Computed properties of CsLiCoF4 (P4/mmm)

CsLiCoF4 was derived from CsLiMgF4 (P4/mmm; itself a randomly generated crystal) by replacing Mg by Zn, then replacing Zn by Co.

PBE: plane-wave DFT (Quantum ESPRESSO), gave the structure
PET-OMat-S: machine-learned potential, relaxed for itself
rVV10: plane-wave DFT (our DFT code), relaxed for itself

Computing times, on virtual CPUs of a shared Intel Xeon (Granite Rapids) server
Method | k-points | One run
PBE (Quantum ESPRESSO) | 10×10×6 | not given
rVV10 (our DFT code) | 10×10×6 | 2 min on 1 CPU
r2SCAN (our DFT code) | 10×10×6 | 1.9 min on 2 CPUs
HSEsol (our DFT code) | 5×5×3 | 2.3 min on 2 CPUs
PET-OMat-S | n/a | under 1 s on 1 CPU
One run is the wall time to compute the 7-atom cell from scratch, at fixed geometry with those k-points, plus any analysis of its bands, orbitals and charges, which differs between methods.

A machine-learned potential finds that this structure, once disturbed, distorts and gains at least 77 meV per atom. The density of states is a broadened average over interpolated bands, and can be 20% or more from the value at the Fermi level itself. Bulk CsLiCoF4 was computed with parallel spins. At its relaxed geometry under PBE, one antiparallel start ends about 50 meV per magnetic atom lower, so the moment, gap and stability given are not the ground state's.

The crystal is tetragonal (P4/mmm). Its primitive cell in POSCAR format:
CsLiCoF4
1.0
4.0841 0 0
0 4.0841 0
0 0 7.1155
Li F Co Cs
1 4 1 1
Direct
0.5 0.5 0
0.5 0 0
0 0.5 0
0 0 0.2788
0 0 0.7212
0 0 0
0.5 0.5 0.5

Property | PBE | PET-OMat-S | rVV10
Formation energy (eV/atom) | −2.228 | n/a | −2.371
Spin moment per atom (μB) | 0.43 | n/a | 0.43
Volume per atom (Å³) | 16.96 | 17.15 | 16.27
Bulk modulus (GPa) | n/a | 35 | n/a
Density of states at E_F (states/eV per atom) | 0.68 | n/a | 0.65

It has no band gap in PBE, and the states at the Fermi level are mainly Co d.

At 0 K, PET-OMat-S finds it unstable, with imaginary vibration at the zone centre (down to 64i cm⁻¹).